Relaxed structures from a DFT study of interstitial H near the interface of pseudomorphic Si0.5Ge0.5 on Si(001)

They can include metastable forms and reference structures, such as a clean host or a free molecule. Learned potentials proposed many of the starting structures, and made any amorphous part.

A periodic cell (Ge60HSi180, net moment 1 μB), relaxed in r2SCAN:
241
Lattice="12.174 0 0 0 12.174 0 0 0 33.1968" pbc="T T T"
Ge 7.901 0.595 0.703
Si 11.582 1.818 0.688
Si 3.037 3.023 0.745
Si 6.667 4.264 0.686
Ge 10.339 5.471 0.681
Ge 1.828 6.672 0.729
Si 5.459 7.963 0.701
Ge 9.109 9.162 0.712
Ge 0.621 10.312 0.713
Si 4.261 11.572 0.739
Ge 0.019 0.022 2.122
Si 3.648 1.208 2.123
Ge 7.245 2.452 2.12
Ge 10.991 3.629 2.111
Si 2.409 4.818 2.124
Ge 6.07 6.109 2.065
Ge 9.779 7.318 2.139
Si 1.223 8.499 2.135
Si 4.887 9.762 2.107
Si 8.475 10.962 2.136
Si 1.857 0.615 3.523
Si 5.44 1.792 3.527
Ge 9.121 3.043 3.529
Si 0.621 4.259 3.53
Ge 4.225 5.477 3.509
Ge 7.894 6.73 3.535
Si 11.63 7.881 3.526
Ge 3.052 9.15 3.518
Si 6.677 10.363 3.518
Ge 10.312 11.558 3.516
Ge 1.22 2.429 4.949
Ge 4.859 3.621 4.949
Si 0.019 6.067 4.895
Si 3.643 7.307 4.908
Si 7.282 8.564 4.903
Ge 10.988 9.703 4.912
Si 2.462 11.005 4.912
Si 6.076 12.173 4.907
Ge 9.721 1.213 4.996
Ge 8.493 4.874 4.97
Si 7.847 0.618 6.331
Ge 1.84 6.663 6.316
Ge 5.47 7.905 6.294
Ge 9.118 9.092 6.326
Ge 0.641 10.42 6.337
Si 4.262 11.598 6.283
Si 11.572 1.818 6.377
Si 3.034 3.057 6.368
Si 6.683 4.222 6.357
Ge 10.39 5.479 6.351
Ge 3.656 1.218 7.746
Si 7.261 2.417 7.719
Si 10.989 3.628 7.728
Si 2.461 4.852 7.749
Ge 1.202 8.526 7.738
Ge 4.85 9.78 7.702
Ge 8.548 10.99 7.725
Si 0.006 0.041 7.785
Ge 6.081 6.054 7.754
Si 9.718 7.282 7.758
Si 5.483 1.867 9.146
Ge 9.128 3.018 9.079
Si 4.245 5.446 9.15
Si 7.92 6.696 9.123
Ge 6.698 10.37 9.148
Si 10.38 11.551 9.14
Si 1.819 0.623 9.159
Ge 0.628 4.241 9.157
Ge 11.526 7.905 9.179
Ge 3.034 9.155 9.178
Ge 9.739 1.185 10.548
Si 4.836 3.644 10.534
Ge 8.517 4.873 10.515
Si 2.405 11.002 10.534
Ge 6.109 0.064 10.572
Si 1.266 2.419 10.57
Si 0.036 6.08 10.559
Ge 3.662 7.267 10.577
Ge 7.315 8.5 10.561
Si 10.917 9.756 10.55
Ge 10.374 5.493 11.94
Ge 0.588 10.369 11.931
Ge 4.218 11.607 11.947
Si 7.936 0.621 12.002
Ge 11.605 1.808 11.965
Si 3.055 3.051 11.955
Ge 6.67 4.224 11.95
Si 1.823 6.641 11.961
Si 5.493 7.887 11.962
Si 9.127 9.186 11.952
Si 3.652 1.261 13.35
Ge 1.222 8.489 13.332
Ge 4.89 9.73 13.332
Si 7.335 2.425 13.37
Ge 10.962 3.657 13.403
Si 2.438 4.852 13.356
Ge 6.063 6.082 13.403
Ge 9.697 7.344 13.355
Si 8.562 10.983 13.35
Si 12.162 12.156 13.381
Ge 1.831 0.619 14.737
Ge 5.487 1.834 14.77
Si 9.104 3.064 14.769
Si 0.641 4.276 14.753
Si 4.219 5.456 14.783
Si 7.913 6.669 14.78
Ge 11.546 7.951 14.793
Ge 3.067 9.082 14.783
Ge 6.737 10.382 14.761
Si 10.36 11.56 14.75
Si 6.091 0.006 16.188
Ge 9.729 1.221 16.152
Ge 1.224 2.469 16.184
Si 4.868 3.675 16.166
Si 8.519 4.866 16.153
Ge 0.016 6.073 16.181
Si 3.663 7.255 16.184
Ge 7.324 8.499 16.182
Si 10.949 9.788 16.18
Ge 2.448 10.954 16.192
Si 6.694 4.275 17.525
Si 10.325 5.459 17.543
Si 7.897 0.603 17.559
Si 11.559 1.835 17.567
Si 3.083 3.058 17.563
Si 1.854 6.701 17.568
Si 5.465 7.895 17.555
Si 9.161 9.147 17.565
Si 0.587 10.357 17.562
Si 4.294 11.572 17.567
Si 12.172 0.009 18.921
Si 3.67 1.224 18.921
Si 7.297 2.448 18.896
Si 10.945 3.655 18.92
Si 2.451 4.875 18.924
Si 6.095 6.085 18.917
Si 9.749 7.298 18.902
Si 1.218 8.526 18.911
Si 4.881 9.732 18.912
Si 8.529 10.962 18.928
Si 1.833 0.614 20.272
Si 5.491 1.834 20.283
Si 9.115 3.05 20.269
Si 0.611 4.268 20.265
Si 4.273 5.478 20.286
Si 7.922 6.705 20.273
Si 11.569 7.899 20.267
Si 3.05 9.132 20.267
Si 6.703 10.343 20.281
Si 10.356 11.575 20.293
Si 6.106 0.004 21.64
Si 9.743 1.241 21.641
Si 1.235 2.451 21.625
Si 4.881 3.656 21.647
Si 8.523 4.877 21.635
Si 0.006 6.085 21.638
Si 3.66 7.309 21.636
Si 7.318 8.526 21.647
Si 10.975 9.727 21.631
Si 2.463 10.961 21.627
Si 7.928 0.611 23.011
Si 11.571 1.893 22.976
Si 3.051 3.046 22.997
Si 6.704 4.268 23.005
Si 10.347 5.491 22.996
Si 1.835 6.688 22.996
Si 5.484 7.916 23
Si 9.145 9.143 23.009
Si 0.652 10.303 22.971
Si 4.276 11.569 22.996
H 10.787 11.689 23.327
Si 12.044 12.135 24.267
Si 3.636 1.212 24.353
Si 7.298 2.435 24.362
Si 10.953 3.678 24.369
Si 2.436 4.866 24.361
Si 6.086 6.09 24.365
Si 9.735 7.31 24.363
Si 1.226 8.504 24.367
Si 4.863 9.737 24.359
Si 8.516 10.957 24.384
Si 1.798 0.603 25.701
Si 5.465 1.823 25.719
Si 9.126 3.042 25.725
Si 0.607 4.272 25.727
Si 4.259 5.477 25.722
Si 7.912 6.696 25.726
Si 11.561 7.915 25.724
Si 3.042 9.126 25.721
Si 6.68 10.341 25.723
Si 10.312 11.557 25.785
Si 9.727 1.229 27.111
Si 1.202 2.43 27.07
Si 4.864 3.648 27.082
Si 8.517 4.866 27.087
Si 12.17 6.094 27.092
Si 3.647 7.301 27.083
Si 7.295 8.518 27.086
Si 10.952 9.727 27.109
Si 2.417 10.958 27.066
Si 6.074 12.171 27.079
Si 3.034 3.039 28.436
Si 6.689 4.254 28.447
Si 10.342 5.477 28.449
Si 1.823 6.701 28.45
Si 5.47 7.903 28.443
Si 0.61 10.35 28.448
Si 4.244 11.568 28.433
Si 7.891 0.609 28.451
Si 11.564 1.831 28.453
Si 9.115 9.125 28.456
Si 0.005 0.003 29.808
Si 3.64 1.216 29.802
Si 7.287 2.429 29.817
Si 10.955 3.654 29.814
Si 2.431 4.868 29.802
Si 6.073 6.078 29.806
Si 9.722 7.298 29.812
Si 1.216 8.53 29.81
Si 4.857 9.735 29.789
Si 8.51 10.96 29.81
Si 1.829 0.605 31.18
Si 5.454 1.827 31.176
Si 9.124 3.035 31.166
Si 0.615 4.255 31.168
Si 4.252 5.474 31.177
Si 7.891 6.691 31.17
Si 11.555 7.917 31.155
Si 3.046 9.133 31.168
Si 6.674 10.348 31.157
Si 10.348 11.572 31.157
Si 9.76 1.22 32.528
Si 1.23 2.434 32.542
Si 4.838 3.646 32.549
Si 8.48 4.851 32.517
Si 0.002 6.091 32.498
Si 3.664 7.315 32.53
Si 7.271 8.522 32.52
Si 10.95 9.746 32.507
Si 2.467 10.958 32.539
Si 6.049 12.163 32.523

A periodic cell (Ge60HSi180, net moment 1 μB), relaxed in r2SCAN:
241
Lattice="12.174 0 0 0 12.174 0 0 0 33.1968" pbc="T T T"
Ge 7.912 0.597 0.704
Si 11.594 1.819 0.687
Si 3.047 3.026 0.743
Si 6.677 4.266 0.685
Ge 10.348 5.474 0.681
Ge 1.838 6.674 0.729
Si 5.47 7.966 0.703
Ge 9.121 9.164 0.714
Ge 0.632 10.313 0.712
Si 4.271 11.573 0.739
Ge 0.027 0.022 2.122
Si 3.655 1.21 2.122
Ge 7.253 2.453 2.119
Ge 10.999 3.629 2.11
Si 2.416 4.819 2.123
Ge 6.077 6.11 2.066
Ge 9.787 7.318 2.141
Si 1.231 8.5 2.135
Si 4.895 9.764 2.108
Si 8.483 10.963 2.136
Si 1.865 0.616 3.522
Si 5.447 1.793 3.526
Ge 9.129 3.043 3.529
Si 0.627 4.26 3.529
Ge 4.231 5.478 3.509
Ge 7.901 6.731 3.536
Si 11.637 7.882 3.526
Ge 3.058 9.151 3.519
Si 6.684 10.364 3.519
Ge 10.32 11.558 3.516
Si 6.081 -0.001 4.907
Ge 1.224 2.429 4.948
Ge 4.862 3.621 4.949
Si 0.023 6.067 4.895
Si 3.647 7.307 4.908
Si 7.286 8.564 4.903
Ge 10.992 9.703 4.912
Si 2.466 11.006 4.911
Ge 9.725 1.213 4.996
Ge 8.497 4.873 4.97
Si 7.85 0.618 6.331
Ge 1.843 6.662 6.316
Ge 5.473 7.905 6.294
Ge 9.121 9.092 6.326
Ge 0.644 10.42 6.337
Si 4.266 11.598 6.283
Si 11.575 1.817 6.377
Si 3.036 3.057 6.367
Si 6.686 4.221 6.357
Ge 10.393 5.479 6.351
Ge 3.656 1.217 7.746
Si 7.262 2.416 7.719
Si 10.99 3.627 7.727
Si 2.462 4.851 7.749
Ge 1.202 8.525 7.738
Ge 4.851 9.778 7.702
Ge 8.548 10.989 7.724
Si 0.006 0.04 7.785
Ge 6.081 6.053 7.754
Si 9.718 7.281 7.759
Si 5.483 1.865 9.145
Ge 9.128 3.017 9.079
Si 4.245 5.444 9.15
Si 7.919 6.694 9.123
Ge 6.698 10.369 9.149
Si 10.379 11.55 9.139
Si 1.818 0.622 9.159
Ge 0.627 4.24 9.157
Ge 11.525 7.904 9.179
Ge 3.033 9.153 9.178
Ge 9.735 1.183 10.548
Si 4.833 3.641 10.534
Ge 8.513 4.871 10.514
Si 2.401 10.999 10.533
Ge 6.105 0.062 10.572
Si 1.263 2.417 10.569
Si 0.033 6.078 10.559
Ge 3.659 7.264 10.577
Ge 7.311 8.498 10.561
Si 10.914 9.754 10.55
Ge 6.666 4.221 11.949
Ge 10.369 5.492 11.94
Ge 0.584 10.367 11.93
Ge 4.213 11.603 11.947
Si 7.932 0.619 12.002
Ge 11.601 1.806 11.964
Si 3.05 3.048 11.954
Si 1.819 6.638 11.961
Si 5.488 7.885 11.962
Si 9.122 9.184 11.953
Si 3.644 1.257 13.347
Ge 1.215 8.486 13.331
Ge 4.882 9.726 13.334
Si 7.329 2.422 13.37
Ge 10.955 3.654 13.401
Si 2.431 4.848 13.357
Ge 6.057 6.078 13.402
Ge 9.69 7.341 13.357
Si 8.555 10.98 13.351
Si 12.155 12.153 13.38
Ge 1.824 0.616 14.736
Ge 5.478 1.829 14.767
Si 9.097 3.061 14.769
Si 0.632 4.272 14.752
Si 4.212 5.451 14.782
Si 7.904 6.665 14.78
Ge 11.54 7.949 14.792
Ge 3.058 9.078 14.785
Ge 6.729 10.378 14.761
Si 10.352 11.558 14.75
Si 6.078 0.002 16.186
Ge 9.719 1.217 16.152
Ge 1.211 2.463 16.183
Si 4.858 3.668 16.165
Si 8.511 4.864 16.154
Ge 0.008 6.07 16.179
Si 3.652 7.248 16.185
Ge 7.311 8.494 16.183
Si 10.939 9.785 16.179
Ge 2.435 10.95 16.193
Si 6.685 4.266 17.522
Si 10.319 5.459 17.543
Si 7.883 0.6 17.556
Si 11.548 1.828 17.569
Si 3.069 3.055 17.56
Si 1.845 6.692 17.57
Si 5.451 7.892 17.557
Si 9.149 9.14 17.561
Si 0.574 10.354 17.565
Si 4.281 11.568 17.567
Si 12.154 0.003 18.93
Si 3.65 1.221 18.916
Si 7.292 2.443 18.899
Si 10.941 3.655 18.917
Si 2.439 4.865 18.929
Si 6.082 6.075 18.91
Si 9.746 7.298 18.904
Si 1.212 8.521 18.909
Si 4.862 9.729 18.917
Si 8.511 10.956 18.918
Si 1.819 0.61 20.276
Si 5.471 1.838 20.271
Si 9.117 3.048 20.268
Si 0.602 4.253 20.277
Si 4.263 5.476 20.285
Si 7.912 6.691 20.261
Si 11.571 7.897 20.268
Si 3.031 9.136 20.278
Si 6.689 10.339 20.277
Si 10.326 11.564 20.292
Si 6.059 0.001 21.623
Si 9.711 1.228 21.639
Si 1.203 2.428 21.643
Si 4.864 3.653 21.647
Si 8.516 4.872 21.633
Si 0 6.079 21.639
Si 3.643 7.306 21.636
Si 7.286 8.503 21.628
Si 10.943 9.715 21.631
Si 2.415 10.957 21.643
Si 7.863 0.651 22.978
Si 11.548 1.814 23.006
Si 3.034 3.043 23
Si 6.691 4.273 23
Si 10.348 5.464 22.996
Si 1.822 6.693 23
Si 5.467 7.912 22.997
Si 9.123 9.064 22.978
Si 0.587 10.344 23.005
Si 4.246 11.569 22.995
H 9.906 11.426 23.335
Si 8.641 10.994 24.273
Si 3.657 1.223 24.36
Si 7.295 2.455 24.37
Si 10.96 3.646 24.363
Si 2.434 4.87 24.362
Si 6.085 6.094 24.363
Si 9.743 7.279 24.369
Si 1.222 8.523 24.358
Si 4.883 9.749 24.351
Si 0 12.173 24.381
Si 1.837 0.617 25.72
Si 5.477 1.834 25.724
Si 9.134 3.042 25.725
Si 0.609 4.264 25.724
Si 4.261 5.477 25.722
Si 7.915 6.688 25.728
Si 11.57 7.914 25.724
Si 3.054 9.136 25.716
Si 6.717 10.354 25.705
Si 10.378 11.575 25.784
Si 6.102 0.002 27.07
Si 9.741 1.231 27.111
Si 1.225 2.441 27.084
Si 4.872 3.655 27.088
Si 8.524 4.863 27.091
Si 0.004 6.09 27.088
Si 3.655 7.308 27.076
Si 7.318 8.528 27.072
Si 10.966 9.728 27.108
Si 2.446 10.962 27.075
Si 3.048 3.049 28.448
Si 10.351 5.478 28.448
Si 1.833 6.702 28.446
Si 5.484 7.914 28.43
Si 0.628 10.353 28.447
Si 4.272 11.564 28.433
Si 7.91 0.611 28.453
Si 11.58 1.835 28.454
Si 6.699 4.256 28.451
Si 9.13 9.129 28.455
Si 0.019 0.005 29.807
Si 3.66 1.217 29.799
Si 7.3 2.43 29.818
Si 10.967 3.656 29.814
Si 2.446 4.878 29.808
Si 6.087 6.088 29.8
Si 9.734 7.3 29.81
Si 1.229 8.531 29.808
Si 4.877 9.736 29.791
Si 8.524 10.962 29.811
Si 1.846 0.606 31.176
Si 5.468 1.828 31.178
Si 9.136 3.038 31.167
Si 0.627 4.259 31.169
Si 4.267 5.484 31.177
Si 7.903 6.695 31.169
Si 11.567 7.92 31.154
Si 3.059 9.134 31.166
Si 6.69 10.349 31.161
Si 10.362 11.574 31.157
Si 9.771 1.221 32.528
Si 1.243 2.436 32.54
Si 4.85 3.65 32.546
Si 8.49 4.854 32.515
Si 0.012 6.094 32.499
Si 3.676 7.319 32.532
Si 7.283 8.524 32.523
Si 10.961 9.747 32.507
Si 2.478 10.959 32.537
Si 6.061 12.164 32.525

A periodic cell (Ge60HSi180, net moment 1 μB), relaxed in r2SCAN:
241
Lattice="12.174 0 0 0 12.174 0 0 0 33.1968" pbc="T T T"
Ge 7.904 0.607 0.707
Si 11.581 1.833 0.698
Si 3.039 3.035 0.749
Si 6.669 4.279 0.69
Ge 10.341 5.485 0.687
Ge 1.832 6.686 0.738
Si 5.461 7.975 0.705
Ge 9.112 9.174 0.718
Ge 0.623 10.322 0.718
Si 4.263 11.583 0.743
Ge 0.02 0.032 2.126
Si 3.648 1.218 2.126
Ge 7.246 2.463 2.122
Ge 10.989 3.642 2.118
Si 2.41 4.829 2.128
Ge 6.07 6.121 2.069
Ge 9.781 7.329 2.145
Si 1.225 8.511 2.142
Si 4.889 9.773 2.111
Si 8.477 10.973 2.139
Si 1.859 0.623 3.526
Si 5.441 1.8 3.528
Ge 9.121 3.051 3.534
Si 0.622 4.267 3.533
Ge 4.226 5.485 3.513
Ge 7.895 6.738 3.538
Si 11.632 7.889 3.53
Ge 3.055 9.159 3.522
Si 6.679 10.371 3.521
Ge 10.315 11.565 3.519
Si 6.077 0.006 4.908
Si 0.02 6.073 4.898
Si 3.644 7.314 4.911
Si 7.283 8.571 4.905
Ge 10.989 9.71 4.915
Si 2.463 11.012 4.914
Ge 9.721 1.22 4.998
Ge 1.22 2.436 4.95
Ge 4.859 3.627 4.951
Ge 8.492 4.881 4.973
Si 7.848 0.621 6.332
Ge 1.842 6.665 6.317
Ge 5.472 7.909 6.296
Ge 9.119 9.095 6.328
Ge 0.643 10.423 6.339
Si 4.264 11.602 6.284
Si 11.573 1.821 6.378
Si 3.034 3.061 6.369
Si 6.683 4.226 6.359
Ge 10.391 5.483 6.353
Ge 3.656 1.22 7.746
Si 7.262 2.419 7.719
Si 10.99 3.63 7.726
Si 2.462 4.854 7.749
Ge 1.202 8.527 7.738
Ge 4.851 9.782 7.702
Ge 8.548 10.992 7.724
Si 0.006 0.042 7.785
Ge 6.081 6.057 7.755
Si 9.719 7.284 7.759
Si 5.484 1.865 9.144
Ge 9.13 3.017 9.077
Si 4.246 5.445 9.149
Si 7.922 6.695 9.122
Ge 6.7 10.369 9.148
Si 10.381 11.55 9.138
Si 1.82 0.621 9.158
Ge 0.629 4.24 9.155
Ge 11.527 7.904 9.179
Ge 3.035 9.153 9.176
Ge 9.739 1.183 10.546
Si 4.837 3.641 10.531
Ge 8.519 4.87 10.512
Si 10.917 9.754 10.549
Si 2.403 10.997 10.53
Ge 6.109 0.062 10.57
Si 1.266 2.417 10.566
Si 0.036 6.077 10.557
Ge 3.662 7.264 10.576
Ge 7.314 8.498 10.56
Ge 6.673 4.216 11.944
Ge 10.375 5.489 11.938
Ge 0.588 10.363 11.929
Ge 4.217 11.598 11.941
Si 7.937 0.615 11.999
Ge 11.606 1.803 11.961
Si 3.055 3.045 11.95
Si 1.825 6.636 11.959
Si 5.494 7.881 11.96
Si 9.127 9.18 11.951
Si 3.648 1.251 13.34
Ge 1.221 8.482 13.328
Ge 4.889 9.723 13.328
Si 8.562 10.977 13.348
Si 7.336 2.417 13.365
Ge 10.963 3.649 13.398
Si 2.439 4.844 13.352
Ge 6.067 6.072 13.395
Ge 9.696 7.337 13.354
Si 12.161 12.15 13.377
Ge 1.832 0.611 14.732
Si 0.642 4.266 14.747
Si 10.36 11.552 14.747
Ge 5.483 1.818 14.757
Si 9.105 3.055 14.764
Si 4.226 5.442 14.773
Si 7.912 6.657 14.776
Ge 11.547 7.941 14.79
Ge 3.067 9.072 14.778
Ge 6.736 10.372 14.756
Ge 9.728 1.212 16.148
Si 8.519 4.854 16.148
Ge 1.223 2.459 16.181
Si 4.865 3.653 16.153
Ge 0.018 6.061 16.176
Si 3.67 7.24 16.171
Ge 7.32 8.487 16.176
Si 10.95 9.779 16.175
Ge 2.448 10.945 16.188
Si 6.087 12.169 16.181
Si 6.691 4.244 17.507
Si 10.327 5.445 17.539
Si 7.893 0.592 17.551
Si 11.557 1.824 17.563
Si 3.083 3.045 17.558
Si 1.867 6.679 17.552
Si 5.462 7.884 17.551
Si 9.16 9.131 17.552
Si 0.588 10.347 17.557
Si 4.293 11.562 17.564
Si 12.171 0 18.919
Si 3.667 1.212 18.917
Si 7.299 2.429 18.898
Si 10.945 3.643 18.922
Si 2.451 4.859 18.922
Si 6.082 6.049 18.885
Si 9.754 7.287 18.893
Si 1.244 8.508 18.883
Si 4.876 9.723 18.913
Si 8.521 10.947 18.909
Si 7.911 6.655 20.228
Si 11.604 7.872 20.233
Si 1.83 0.606 20.272
Si 5.485 1.828 20.281
Si 9.119 3.028 20.276
Si 0.614 4.249 20.269
Si 4.271 5.471 20.281
Si 3.046 9.131 20.272
Si 6.704 10.339 20.274
Si 10.339 11.561 20.274
Si 9.739 1.208 21.644
Si 1.221 2.428 21.635
Si 4.872 3.652 21.647
Si 8.521 4.86 21.632
Si 0.012 6.072 21.634
Si 3.659 7.305 21.634
Si 7.272 8.462 21.574
Si 11.021 9.709 21.564
Si 2.433 10.956 21.637
Si 6.085 12.167 21.638
Si 9.248 8.792 22.744
Si 7.881 0.692 22.995
Si 11.571 1.811 22.997
Si 3.04 3.048 23.001
Si 6.687 4.297 23.002
Si 10.365 5.429 22.989
Si 1.834 6.691 22.996
Si 5.477 7.926 23.005
Si 0.609 10.338 23.001
Si 4.253 11.58 23
H 8.829 10.047 23.681
Si 3.645 1.229 24.366
Si 7.288 2.488 24.374
Si 10.967 3.625 24.366
Si 2.435 4.872 24.363
Si 6.077 6.11 24.368
Si 9.768 7.222 24.373
Si 1.222 8.518 24.358
Si 4.865 9.758 24.355
Si 12.171 12.167 24.357
Si 8.404 11.297 24.623
Si 1.817 0.62 25.724
Si 5.468 1.843 25.729
Si 9.13 3.059 25.731
Si 0.608 4.271 25.725
Si 4.255 5.489 25.727
Si 7.907 6.709 25.725
Si 11.568 7.926 25.723
Si 3.042 9.143 25.721
Si 6.626 10.377 25.793
Si 10.38 11.627 25.794
Si 6.049 0.036 27.126
Si 9.745 1.266 27.133
Si 1.215 2.45 27.09
Si 4.864 3.666 27.092
Si 8.521 4.885 27.091
Si 12.17 6.1 27.089
Si 3.646 7.317 27.082
Si 7.305 8.532 27.092
Si 10.945 9.745 27.093
Si 2.427 10.971 27.083
Si 5.47 7.92 28.443
Si 0.604 10.366 28.444
Si 7.902 0.626 28.46
Si 11.576 1.865 28.479
Si 3.038 3.061 28.453
Si 6.693 4.269 28.451
Si 10.345 5.495 28.453
Si 1.822 6.715 28.45
Si 9.12 9.148 28.458
Si 4.228 11.59 28.473
Si 0.006 0.019 29.814
Si 3.63 1.241 29.828
Si 7.294 2.446 29.825
Si 10.961 3.682 29.832
Si 2.434 4.89 29.811
Si 6.077 6.095 29.809
Si 9.727 7.318 29.813
Si 1.213 8.546 29.809
Si 4.861 9.748 29.8
Si 8.512 10.977 29.819
Si 1.822 0.622 31.196
Si 5.459 1.842 31.184
Si 9.127 3.054 31.175
Si 0.62 4.279 31.182
Si 4.256 5.493 31.182
Si 7.895 6.708 31.171
Si 11.558 7.934 31.161
Si 3.044 9.145 31.17
Si 6.678 10.361 31.165
Si 10.351 11.587 31.164
Si 6.051 0.003 32.528
Si 9.762 1.235 32.534
Si 8.482 4.87 32.522
Si 0.005 6.111 32.509
Si 3.664 7.33 32.536
Si 7.274 8.535 32.526
Si 10.952 9.76 32.513
Si 2.468 10.97 32.544
Si 1.226 2.452 32.554
Si 4.841 3.662 32.553
